Relaxed crystal structures

Mg3Zn3As4 (P3m1), relaxed in r2SCAN+rVV10:
{"group": "P3m1", "cell": {"a": 4.082, "c": 13.371}, "sites": [["Mg", "1a", 0, 0, 0], ["As", "1b", "1/3", "2/3", 0.1162], ["Zn", "1c", "2/3", "1/3", 0.1833], ["Zn", "1b", "1/3", "2/3", 0.3098], ["As", "1c", "2/3", "1/3", 0.3747], ["Mg", "1a", 0, 0, 0.4959], ["As", "1b", "1/3", "2/3", 0.6094], ["Mg", "1c", "2/3", "1/3", 0.6804], ["Zn", "1b", "1/3", "2/3", 0.812], ["As", "1c", "2/3", "1/3", 0.878]]}

LiZnAs (P63mc), relaxed in r2SCAN+rVV10:
{"group": "P6_3mc", "cell": {"a": 4.121, "c": 6.681}, "sites": [["Li", "2a", 0, 0, 0.21], ["Zn", "2b", "1/3", "2/3", 0.4191], ["As", "2b", "1/3", "2/3", 0.036]]}
